Relaxed structures from a DFT study of Al on Ni's site at the 1/2⟨110⟩ edge dislocation in Ni (Fm-3m)

They can include metastable forms and reference structures, such as a clean host or a free molecule. Learned potentials proposed many of the starting structures, and made any amorphous part.

The defect in the dipole's cell (AlNi743, net moment 476 μB), relaxed in RPBE with the first 500 atoms held:
744
Lattice="39.1815 0 0 0.065 24.6281 2.177 0 0 8.7077" pbc="T T T"
Ni 5.108 1.244 0.644
Ni 7.734 1.296 0.631
Ni 10.379 1.299 0.629
Ni 13.014 1.258 0.639
Ni 31.193 6.863 0.636
Ni 33.701 6.915 0.635
Ni 36.202 7.001 0.634
Ni 38.684 7.111 0.64
Ni 26.06 0.731 0.725
Ni 28.665 0.705 0.728
Ni 31.269 0.728 0.726
Ni 23.46 0.802 0.715
Ni 33.866 0.796 0.716
Ni 20.858 0.911 0.698
Ni 36.464 0.9 0.699
Ni 18.248 1.038 0.679
Ni 39.068 1.021 0.682
Ni 2.495 1.144 0.663
Ni 15.633 1.165 0.658
Ni 1.95 7.242 0.672
Ni 16.267 7.271 0.694
Ni 4.35 7.377 0.751
Ni 13.881 7.39 0.792
Ni 6.726 7.414 0.866
Ni 9.112 7.386 0.933
Ni 11.504 7.396 0.901
Ni 17.029 3.124 1.344
Ni 3.725 3.226 1.322
Ni 14.4 3.247 1.309
Ni 6.372 3.305 1.284
Ni 9.052 3.316 1.261
Ni 11.738 3.307 1.273
Ni 24.807 2.797 1.403
Ni 27.382 2.752 1.409
Ni 29.956 2.751 1.409
Ni 32.53 2.794 1.404
Ni 22.227 2.881 1.39
Ni 35.106 2.874 1.392
Ni 19.637 2.994 1.37
Ni 37.691 2.981 1.375
Ni 1.107 3.103 1.352
Ni 32.411 8.943 1.363
Ni 34.887 9.013 1.372
Ni 37.35 9.117 1.386
Ni 0.614 9.246 1.412
Ni 34.765 15.207 1.408
Ni 3.046 9.382 1.454
Ni 15.171 9.404 1.471
Ni 5.475 9.473 1.51
Ni 12.743 9.474 1.529
Ni 37.196 15.342 1.452
Ni 0.458 15.472 1.48
Ni 2.919 15.581 1.495
Ni 5.393 15.655 1.505
Ni 7.874 15.692 1.512
Ni 10.355 15.694 1.513
Ni 12.835 15.663 1.506
Ni 7.901 9.487 1.557
Ni 10.321 9.48 1.565
Ni 7.706 5.32 1.839
Ni 10.4 5.315 1.826
Ni 4.979 5.29 1.928
Ni 13.115 5.297 1.888
Ni 18.449 5.08 2.047
Ni 2.304 5.186 2.016
Ni 15.824 5.208 1.991
Ni 26.131 4.813 2.101
Ni 28.675 4.793 2.104
Ni 31.219 4.811 2.102
Ni 23.583 4.872 2.093
Ni 33.765 4.868 2.095
Ni 21.026 4.964 2.076
Ni 36.318 4.956 2.081
Ni 38.884 5.065 2.058
Ni 33.618 11.035 2.101
Ni 36.073 11.129 2.122
Ni 38.519 11.255 2.146
Ni 6.521 23.87 2.143
Ni 9.123 23.899 2.14
Ni 11.729 23.88 2.143
Ni 1.777 11.389 2.175
Ni 4.22 11.498 2.208
Ni 13.998 11.509 2.219
Ni 6.668 11.551 2.242
Ni 35.863 17.345 2.189
Ni 38.304 17.478 2.225
Ni 1.602 17.592 2.234
Ni 4.101 17.68 2.233
Ni 6.608 17.737 2.232
Ni 11.627 17.743 2.233
Ni 9.118 17.758 2.233
Ni 30.05 23.306 2.238
Ni 32.679 23.351 2.227
Ni 35.293 23.446 2.207
Ni 37.903 23.568 2.189
Ni 1.325 23.69 2.171
Ni 16.931 23.709 2.169
Ni 3.924 23.797 2.155
Ni 14.329 23.814 2.152
Ni 9.111 11.559 2.261
Ni 11.552 11.55 2.251
Ni 1.19 1.083 2.85
Ni 16.941 1.103 2.846
Ni 3.801 1.199 2.83
Ni 14.324 1.217 2.825
Ni 6.419 1.277 2.813
Ni 9.055 1.302 2.806
Ni 11.7 1.285 2.81
Ni 29.938 6.85 2.813
Ni 32.447 6.885 2.813
Ni 34.953 6.954 2.812
Ni 37.446 7.053 2.812
Ni 0.732 7.174 2.829
Ni 17.476 7.196 2.843
Ni 34.812 13.142 2.85
Ni 27.362 0.712 2.904
Ni 29.968 0.711 2.905
Ni 24.76 0.761 2.898
Ni 32.568 0.757 2.899
Ni 35.164 0.845 2.885
Ni 22.16 0.853 2.884
Ni 19.554 0.973 2.865
Ni 37.765 0.959 2.868
Ni 3.156 7.313 2.882
Ni 15.07 7.342 2.914
Ni 37.253 13.266 2.881
Ni 0.512 13.399 2.909
Ni 2.961 13.516 2.931
Ni 5.305 19.762 2.947
Ni 7.85 19.805 2.942
Ni 10.393 19.809 2.942
Ni 12.938 19.773 2.947
Ni 5.539 7.412 2.986
Ni 12.693 7.405 3.028
Ni 5.42 13.593 2.951
Ni 7.882 13.627 2.967
Ni 10.342 13.628 2.97
Ni 12.802 13.6 2.956
Ni 36.792 19.465 3.01
Ni 0.195 19.583 2.977
Ni 2.755 19.685 2.958
Ni 7.917 7.398 3.088
Ni 10.31 7.385 3.107
Ni 34.149 19.347 3.078
Ni 7.709 3.316 3.446
Ni 10.396 3.313 3.439
Ni 38.988 3.041 3.541
Ni 18.335 3.058 3.535
Ni 2.413 3.166 3.515
Ni 15.718 3.189 3.505
Ni 5.044 3.275 3.48
Ni 13.074 3.287 3.467
Ni 33.65 8.973 3.544
Ni 28.669 2.746 3.586
Ni 23.518 2.835 3.574
Ni 26.095 2.769 3.584
Ni 31.243 2.767 3.585
Ni 33.817 2.83 3.576
Ni 20.934 2.935 3.558
Ni 36.397 2.925 3.561
Ni 36.121 9.061 3.555
Ni 38.576 9.179 3.574
Ni 1.832 9.315 3.608
Ni 35.98 15.273 3.609
Ni 38.416 15.409 3.645
Ni 3.975 21.765 3.647
Ni 6.55 21.832 3.638
Ni 11.697 21.841 3.638
Ni 14.274 21.78 3.647
Ni 9.123 21.859 3.636
Ni 4.26 9.437 3.658
Ni 13.957 9.45 3.677
Ni 6.689 9.487 3.714
Ni 9.111 9.482 3.743
Ni 11.531 9.481 3.729
Ni 1.686 15.53 3.666
Ni 4.155 15.623 3.677
Ni 6.633 15.678 3.686
Ni 9.115 15.697 3.69
Ni 11.595 15.683 3.687
Ni 32.739 21.32 3.747
Ni 35.373 21.423 3.711
Ni 37.983 21.548 3.684
Ni 1.394 21.666 3.663
Ni 9.055 5.318 4.001
Ni 11.751 5.312 4.023
Ni 6.346 5.315 4.052
Ni 14.48 5.262 4.12
Ni 19.742 5.019 4.241
Ni 37.598 5.008 4.248
Ni 0.997 5.125 4.218
Ni 17.145 5.144 4.201
Ni 3.63 5.245 4.156
Ni 24.858 4.838 4.275
Ni 27.404 4.798 4.28
Ni 29.947 4.797 4.28
Ni 32.491 4.835 4.277
Ni 22.306 4.915 4.263
Ni 35.04 4.909 4.266
Ni 34.847 11.077 4.288
Ni 37.297 11.19 4.31
Ni 0.557 11.322 4.337
Ni 34.66 17.274 4.329
Ni 2.625 23.747 4.339
Ni 5.222 23.839 4.325
Ni 15.63 23.765 4.337
Ni 7.821 23.89 4.318
Ni 10.426 23.895 4.318
Ni 13.029 23.852 4.323
Ni 2.998 11.449 4.368
Ni 5.444 11.532 4.402
Ni 12.774 11.536 4.413
Ni 7.89 11.559 4.431
Ni 10.331 11.557 4.436
Ni 37.078 17.414 4.389
Ni 0.359 17.538 4.409
Ni 2.849 17.64 4.411
Ni 5.354 17.713 4.409
Ni 12.881 17.723 4.41
Ni 7.863 17.752 4.409
Ni 10.373 17.755 4.41
Ni 31.367 23.322 4.411
Ni 33.986 23.393 4.394
Ni 36.598 23.506 4.375
Ni 18.234 23.647 4.355
Ni 39.206 23.63 4.357
Ni 18.248 1.038 5.032
Ni 39.068 1.021 5.036
Ni 2.495 1.144 5.017
Ni 5.109 1.244 4.998
Ni 15.633 1.165 5.012
Ni 7.734 1.296 4.985
Ni 10.379 1.299 4.983
Ni 13.014 1.258 4.993
Ni 31.193 6.863 4.99
Ni 33.701 6.915 4.989
Ni 36.202 7.001 4.988
Ni 38.684 7.111 4.994
Ni 1.95 7.242 5.026
Ni 16.267 7.271 5.048
Ni 36.033 13.2 5.043
Ni 26.06 0.731 5.079
Ni 28.665 0.706 5.082
Ni 31.269 0.728 5.08
Ni 23.46 0.802 5.069
Ni 33.866 0.796 5.069
Ni 20.858 0.911 5.052
Ni 36.464 0.9 5.053
Ni 4.35 7.376 5.105
Ni 13.881 7.39 5.146
Ni 38.473 13.333 5.073
Ni 1.735 13.461 5.097
Ni 4.189 13.56 5.118
Ni 6.651 13.615 5.137
Ni 9.112 13.63 5.148
Ni 11.572 13.618 5.142
Ni 1.477 19.636 5.143
Ni 4.031 19.727 5.128
Ni 14.212 19.741 5.128
Ni 6.578 19.788 5.12
Ni 9.122 19.812 5.119
Ni 11.665 19.796 5.121
Ni 6.726 7.414 5.22
Ni 35.48 19.403 5.214
Ni 38.089 19.525 5.168
Ni 9.112 7.386 5.287
Ni 11.504 7.395 5.255
Ni 6.372 3.305 5.638
Ni 9.051 3.316 5.615
Ni 11.738 3.307 5.626
Ni 22.227 2.881 5.744
Ni 35.106 2.874 5.746
Ni 19.637 2.994 5.724
Ni 37.691 2.981 5.728
Ni 1.107 3.103 5.706
Ni 17.029 3.124 5.698
Ni 3.725 3.226 5.675
Ni 14.4 3.247 5.663
Ni 32.411 8.943 5.716
Ni 34.887 9.013 5.726
Ni 37.35 9.117 5.739
Ni 24.807 2.797 5.757
Ni 27.382 2.752 5.762
Ni 29.956 2.751 5.763
Ni 32.53 2.794 5.758
Ni 0.614 9.246 5.765
Ni 3.046 9.382 5.808
Ni 15.171 9.404 5.825
Ni 34.765 15.207 5.761
Ni 37.196 15.342 5.806
Ni 0.458 15.472 5.834
Ni 2.919 15.581 5.849
Ni 0.1 21.609 5.85
Ni 2.686 21.719 5.832
Ni 15.564 21.736 5.831
Ni 5.263 21.803 5.819
Ni 12.985 21.815 5.818
Ni 7.837 21.851 5.813
Ni 10.41 21.855 5.814
Ni 5.475 9.473 5.864
Ni 7.901 9.487 5.911
Ni 10.321 9.48 5.919
Ni 12.743 9.474 5.883
Ni 5.393 15.655 5.858
Ni 7.874 15.692 5.866
Ni 10.355 15.694 5.867
Ni 12.835 15.663 5.86
Ni 34.06 21.365 5.905
Ni 36.681 21.485 5.874
Ni 7.706 5.32 6.193
Ni 10.4 5.315 6.18
Ni 13.115 5.297 6.241
Ni 15.824 5.208 6.345
Ni 4.98 5.29 6.282
Ni 23.583 4.872 6.447
Ni 33.765 4.868 6.449
Ni 21.026 4.964 6.43
Ni 36.318 4.956 6.435
Ni 18.449 5.08 6.401
Ni 38.884 5.065 6.412
Ni 2.304 5.186 6.37
Ni 26.131 4.813 6.455
Ni 28.675 4.793 6.458
Ni 31.219 4.811 6.456
Ni 33.618 11.035 6.455
Ni 36.073 11.129 6.476
Ni 38.519 11.255 6.5
Ni 1.777 11.389 6.529
Ni 35.863 17.345 6.543
Ni 37.903 23.568 6.542
Ni 1.325 23.69 6.525
Ni 16.931 23.709 6.523
Ni 3.924 23.797 6.508
Ni 14.329 23.814 6.506
Ni 6.521 23.87 6.497
Ni 9.123 23.899 6.494
Ni 11.729 23.88 6.496
Ni 4.22 11.498 6.562
Ni 13.998 11.509 6.572
Ni 6.668 11.551 6.596
Ni 9.111 11.559 6.614
Ni 11.552 11.55 6.605
Ni 38.304 17.478 6.579
Ni 1.602 17.592 6.588
Ni 4.101 17.68 6.587
Ni 6.608 17.737 6.586
Ni 11.627 17.743 6.587
Ni 9.118 17.758 6.587
Ni 30.05 23.306 6.592
Ni 32.679 23.351 6.581
Ni 35.293 23.446 6.561
Ni 35.164 0.845 7.239
Ni 22.16 0.853 7.238
Ni 19.554 0.973 7.219
Ni 37.765 0.959 7.222
Ni 1.19 1.083 7.204
Ni 16.941 1.103 7.2
Ni 3.801 1.199 7.184
Ni 14.324 1.217 7.179
Ni 6.419 1.277 7.167
Ni 9.056 1.302 7.16
Ni 11.699 1.285 7.164
Ni 29.938 6.85 7.167
Ni 32.447 6.885 7.167
Ni 34.953 6.954 7.166
Ni 37.446 7.053 7.167
Ni 0.732 7.174 7.183
Ni 17.476 7.196 7.197
Ni 3.156 7.313 7.236
Ni 34.812 13.142 7.204
Ni 37.253 13.266 7.235
Ni 27.362 0.712 7.258
Ni 29.968 0.711 7.259
Ni 24.76 0.761 7.252
Ni 32.568 0.757 7.253
Ni 15.07 7.342 7.268
Ni 5.539 7.412 7.34
Ni 0.512 13.399 7.263
Ni 2.961 13.516 7.285
Ni 5.42 13.593 7.305
Ni 7.882 13.627 7.321
Ni 10.342 13.628 7.324
Ni 12.802 13.6 7.31
Ni 0.195 19.583 7.331
Ni 2.755 19.685 7.312
Ni 5.305 19.762 7.3
Ni 7.85 19.805 7.296
Ni 10.393 19.809 7.296
Ni 12.938 19.773 7.301
Ni 7.917 7.398 7.442
Ni 12.694 7.405 7.382
Ni 34.149 19.347 7.432
Ni 36.792 19.465 7.364
Ni 10.31 7.385 7.461
Ni 5.044 3.275 7.834
Ni 7.709 3.316 7.8
Ni 10.396 3.314 7.793
Ni 13.074 3.287 7.821
Ni 28.669 2.746 7.94
Ni 23.518 2.835 7.928
Ni 26.095 2.769 7.938
Ni 31.243 2.767 7.939
Ni 33.817 2.83 7.93
Ni 20.934 2.935 7.912
Ni 36.397 2.925 7.915
Ni 38.988 3.041 7.895
Ni 18.335 3.058 7.889
Ni 2.413 3.167 7.869
Ni 15.718 3.19 7.859
Ni 33.65 8.973 7.898
Ni 36.121 9.061 7.909
Ni 38.576 9.179 7.928
Ni 1.832 9.315 7.962
Ni 4.26 9.437 8.012
Ni 13.957 9.45 8.031
Ni 35.98 15.273 7.963
Ni 38.416 15.409 7.999
Ni 1.686 15.53 8.02
Ni 4.155 15.623 8.031
Ni 6.633 15.678 8.04
Ni 9.115 15.697 8.045
Ni 11.595 15.683 8.042
Ni 37.984 21.548 8.038
Ni 1.394 21.666 8.017
Ni 3.975 21.765 8.001
Ni 6.55 21.832 7.992
Ni 11.697 21.841 7.992
Ni 14.274 21.78 8.001
Ni 9.123 21.859 7.99
Ni 6.689 9.487 8.068
Ni 9.111 9.482 8.098
Ni 11.531 9.481 8.083
Ni 32.739 21.32 8.101
Ni 35.373 21.423 8.065
Ni 6.346 5.315 8.406
Ni 9.054 5.318 8.355
Ni 11.751 5.312 8.377
Ni 3.63 5.245 8.51
Ni 14.48 5.262 8.474
Ni 24.858 4.838 8.629
Ni 27.404 4.798 8.634
Ni 29.947 4.797 8.635
Ni 32.491 4.835 8.631
Ni 22.306 4.915 8.617
Ni 35.04 4.909 8.62
Ni 19.742 5.019 8.595
Ni 37.598 5.008 8.602
Ni 0.997 5.125 8.572
Ni 17.145 5.144 8.556
Ni 34.847 11.077 8.642
Ni 37.297 11.19 8.664
Ni 0.557 11.322 8.691
Ni 2.998 11.449 8.722
Ni 34.66 17.274 8.683
Ni 37.078 17.414 8.743
Ni 33.986 23.393 8.749
Ni 36.598 23.506 8.729
Ni 18.234 23.647 8.709
Ni 39.206 23.63 8.711
Ni 2.625 23.747 8.694
Ni 5.222 23.839 8.679
Ni 15.63 23.765 8.691
Ni 7.821 23.89 8.672
Ni 10.426 23.895 8.672
Ni 13.029 23.852 8.677
Ni 5.444 11.532 8.757
Ni 12.774 11.536 8.767
Ni 7.89 11.559 8.785
Ni 10.331 11.557 8.79
Ni 0.359 17.538 8.763
Ni 2.85 17.64 8.765
Ni 5.354 17.713 8.763
Ni 12.881 17.723 8.764
Ni 7.863 17.752 8.763
Ni 10.373 17.755 8.764
Ni 31.367 23.322 8.765
Ni 36.033 13.2 9.397
Ni 38.473 13.333 9.427
Ni 1.735 13.461 9.452
Ni 4.189 13.56 9.472
Ni 6.651 13.615 9.491
Ni 9.112 13.63 9.502
Ni 11.572 13.618 9.496
Ni 38.089 19.525 9.522
Ni 1.477 19.636 9.497
Ni 4.031 19.727 9.482
Ni 14.212 19.741 9.482
Ni 6.578 19.788 9.475
Ni 9.121 19.812 9.473
Ni 11.665 19.796 9.475
Ni 35.48 19.403 9.569
Ni 36.681 21.485 10.228
Ni 0.1 21.609 10.204
Ni 2.686 21.719 10.186
Ni 15.564 21.736 10.185
Ni 5.263 21.803 10.173
Ni 12.985 21.815 10.173
Ni 7.837 21.851 10.168
Ni 10.41 21.855 10.168
Ni 34.06 21.365 10.259
Ni 28.683 6.847 0.636
Ni 23.667 6.919 0.636
Ni 26.174 6.865 0.636
Ni 21.171 7.009 0.637
Ni 18.698 7.128 0.649
Ni 24.97 8.945 1.364
Ni 27.449 8.913 1.356
Ni 29.93 8.911 1.356
Ni 22.497 9.018 1.376
Ni 20.04 9.131 1.393
Ni 17.599 9.268 1.423
Ni 25.073 15.134 1.357
Ni 32.337 15.127 1.351
Ni 22.632 15.218 1.416
Ni 20.206 15.356 1.451
Ni 17.764 15.489 1.48
Ni 15.306 15.595 1.496
Ni 28.705 17.22 1.934
Ni 26.317 17.205 1.981
Ni 31.093 17.195 1.989
Ni 23.775 11.032 2.111
Ni 26.233 10.991 2.083
Ni 28.695 10.975 2.074
Ni 31.156 10.986 2.083
Ni 21.323 11.141 2.125
Ni 23.937 17.222 2.087
Ni 33.468 17.216 2.102
Ni 18.879 11.273 2.151
Ni 16.441 11.41 2.183
Ni 21.543 17.357 2.18
Ni 19.107 17.493 2.224
Ni 16.631 17.608 2.234
Ni 14.133 17.693 2.233
Ni 27.405 23.309 2.239
Ni 24.773 23.357 2.227
Ni 22.153 23.456 2.208
Ni 19.539 23.583 2.188
Ni 24.92 6.887 2.813
Ni 27.428 6.852 2.813
Ni 22.417 6.96 2.813
Ni 19.93 7.065 2.817
Ni 27.478 13.049 2.787
Ni 29.92 13.045 2.788
Ni 25.034 13.073 2.819
Ni 32.365 13.067 2.815
Ni 22.588 13.151 2.854
Ni 20.148 13.279 2.881
Ni 17.708 13.417 2.91
Ni 15.26 13.531 2.934
Ni 20.64 19.478 3.019
Ni 18.05 19.6 2.98
Ni 15.488 19.701 2.958
Ni 23.295 19.355 3.089
Ni 26.024 19.296 3.187
Ni 28.722 19.288 3.222
Ni 31.426 19.288 3.182
Ni 26.209 8.926 3.536
Ni 28.69 8.907 3.531
Ni 31.171 8.922 3.535
Ni 23.733 8.977 3.548
Ni 26.29 15.125 3.5
Ni 28.706 15.123 3.478
Ni 31.124 15.117 3.502
Ni 21.267 9.072 3.56
Ni 18.817 9.197 3.582
Ni 16.385 9.34 3.622
Ni 23.854 15.164 3.553
Ni 33.551 15.156 3.557
Ni 21.415 15.282 3.606
Ni 18.986 15.424 3.644
Ni 16.538 15.546 3.665
Ni 14.071 15.634 3.678
Ni 24.708 21.328 3.75
Ni 22.068 21.43 3.715
Ni 19.452 21.563 3.686
Ni 16.856 21.684 3.663
Ni 27.382 21.293 3.781
Ni 30.069 21.288 3.779
Ni 27.507 17.217 4.123
Ni 29.901 17.211 4.127
Ni 25.123 17.203 4.206
Ni 32.28 17.189 4.221
Ni 25.005 11.01 4.273
Ni 27.466 10.978 4.253
Ni 29.926 10.976 4.253
Ni 32.387 11.005 4.268
Ni 22.547 11.085 4.295
Ni 20.098 11.203 4.313
Ni 17.66 11.343 4.343
Ni 22.743 17.277 4.314
Ni 15.22 11.467 4.377
Ni 20.332 17.425 4.386
Ni 17.873 17.554 4.408
Ni 15.384 17.655 4.411
Ni 26.086 23.327 4.411
Ni 28.728 23.303 4.417
Ni 23.462 23.4 4.395
Ni 20.846 23.517 4.375
Ni 28.683 6.847 4.99
Ni 23.667 6.919 4.989
Ni 26.174 6.864 4.99
Ni 21.171 7.008 4.99
Ni 18.698 7.128 5.003
Ni 28.699 13.046 4.961
Ni 23.811 13.106 5.012
Ni 26.259 13.055 4.977
Ni 31.142 13.051 4.976
Ni 33.589 13.096 5.009
Ni 21.365 13.208 5.045
Ni 18.929 13.349 5.074
Ni 16.485 13.479 5.1
Ni 14.031 13.571 5.122
Ni 16.768 19.654 5.145
Ni 21.962 19.41 5.224
Ni 19.341 19.54 5.173
Ni 24.667 19.327 5.315
Ni 32.793 19.306 5.309
Ni 27.375 19.29 5.393
Ni 30.069 19.285 5.389
Ni 24.97 8.944 5.718
Ni 27.45 8.911 5.71
Ni 29.931 8.91 5.71
Ni 22.498 9.017 5.73
Ni 20.039 9.129 5.746
Ni 25.074 15.136 5.689
Ni 27.495 15.122 5.661
Ni 29.914 15.119 5.66
Ni 32.337 15.127 5.704
Ni 22.634 15.215 5.749
Ni 17.599 9.268 5.777
Ni 20.207 15.352 5.804
Ni 17.764 15.489 5.832
Ni 15.306 15.595 5.849
Ni 26.044 21.307 5.945
Ni 31.408 21.295 5.942
Ni 23.384 21.374 5.908
Ni 20.758 21.495 5.875
Ni 18.153 21.625 5.851
Ni 28.726 21.289 5.962
Ni 26.31 17.203 6.336
Ni 28.704 17.219 6.289
Ni 31.092 17.194 6.342
Ni 26.239 10.98 6.435
Ni 28.697 10.973 6.427
Ni 31.157 10.986 6.436
Ni 23.934 17.242 6.433
Ni 23.775 11.039 6.458
Ni 21.317 11.128 6.477
Ni 18.878 11.272 6.505
Ni 16.44 11.409 6.536
Ni 33.468 17.216 6.456
Ni 21.547 17.348 6.538
Ni 19.54 23.582 6.542
Ni 19.108 17.492 6.578
Ni 16.631 17.608 6.587
Ni 14.134 17.693 6.587
Ni 27.406 23.31 6.593
Ni 24.772 23.357 6.581
Ni 22.153 23.456 6.561
Ni 27.481 13.047 7.141
Ni 29.922 13.044 7.141
Ni 24.92 6.887 7.167
Ni 27.428 6.851 7.167
Ni 22.417 6.96 7.167
Ni 19.93 7.064 7.171
Ni 22.582 13.138 7.201
Ni 25.041 13.062 7.165
Ni 32.366 13.066 7.169
Ni 20.146 13.277 7.236
Ni 17.707 13.416 7.264
Ni 15.259 13.53 7.288
Ni 18.051 19.599 7.333
Ni 15.488 19.701 7.312
Ni 23.3 19.363 7.445
Ni 20.645 19.475 7.371
Ni 26.021 19.3 7.541
Ni 31.426 19.288 7.536
Ni 28.722 19.288 7.575
Ni 28.713 15.123 7.832
Ni 26.209 8.923 7.891
Ni 28.69 8.908 7.886
Ni 31.171 8.922 7.89
Ni 23.733 8.978 7.901
Ni 21.266 9.068 7.914
Ni 18.818 9.197 7.937
Ni 26.293 15.122 7.851
Ni 31.125 15.117 7.856
Al 23.854 15.168 7.907
Ni 33.551 15.156 7.911
Ni 16.385 9.34 7.976
Ni 21.414 15.284 7.962
Ni 18.979 15.425 7.998
Ni 16.537 15.546 8.019
Ni 14.072 15.634 8.032
Ni 19.453 21.562 8.039
Ni 16.857 21.684 8.017
Ni 24.708 21.33 8.104
Ni 27.383 21.293 8.135
Ni 30.069 21.288 8.133
Ni 22.067 21.435 8.067
Ni 27.512 17.216 8.475
Ni 29.904 17.212 8.481
Ni 25.004 11.008 8.624
Ni 27.464 10.979 8.607
Ni 29.925 10.976 8.607
Ni 32.387 11.005 8.622
Ni 22.547 11.082 8.646
Ni 25.135 17.216 8.568
Ni 32.281 17.19 8.575
Ni 20.101 11.204 8.668
Ni 17.66 11.343 8.697
Ni 15.22 11.467 8.731
Ni 22.74 17.3 8.677
Ni 20.328 17.425 8.739
Ni 23.462 23.401 8.749
Ni 20.845 23.518 8.728
Ni 17.871 17.555 8.762
Ni 15.383 17.655 8.764
Ni 26.086 23.326 8.765
Ni 28.728 23.303 8.771
Ni 28.699 13.047 9.314
Ni 26.255 13.059 9.329
Ni 31.141 13.051 9.33
Ni 23.81 13.091 9.373
Ni 33.589 13.097 9.363
Ni 21.37 13.213 9.397
Ni 18.93 13.35 9.427
Ni 16.486 13.479 9.453
Ni 14.032 13.571 9.476
Ni 19.34 19.541 9.526
Ni 16.767 19.654 9.498
Ni 21.953 19.427 9.583
Ni 24.65 19.321 9.675
Ni 27.375 19.29 9.744
Ni 30.069 19.286 9.743
Ni 32.792 19.306 9.663
Ni 27.495 15.125 10.014
Ni 29.914 15.12 10.016
Ni 20.756 21.5 10.231
Ni 18.152 21.626 10.204
Ni 26.042 21.303 10.299
Ni 28.725 21.289 10.315
Ni 31.408 21.296 10.296
Ni 23.383 21.377 10.263
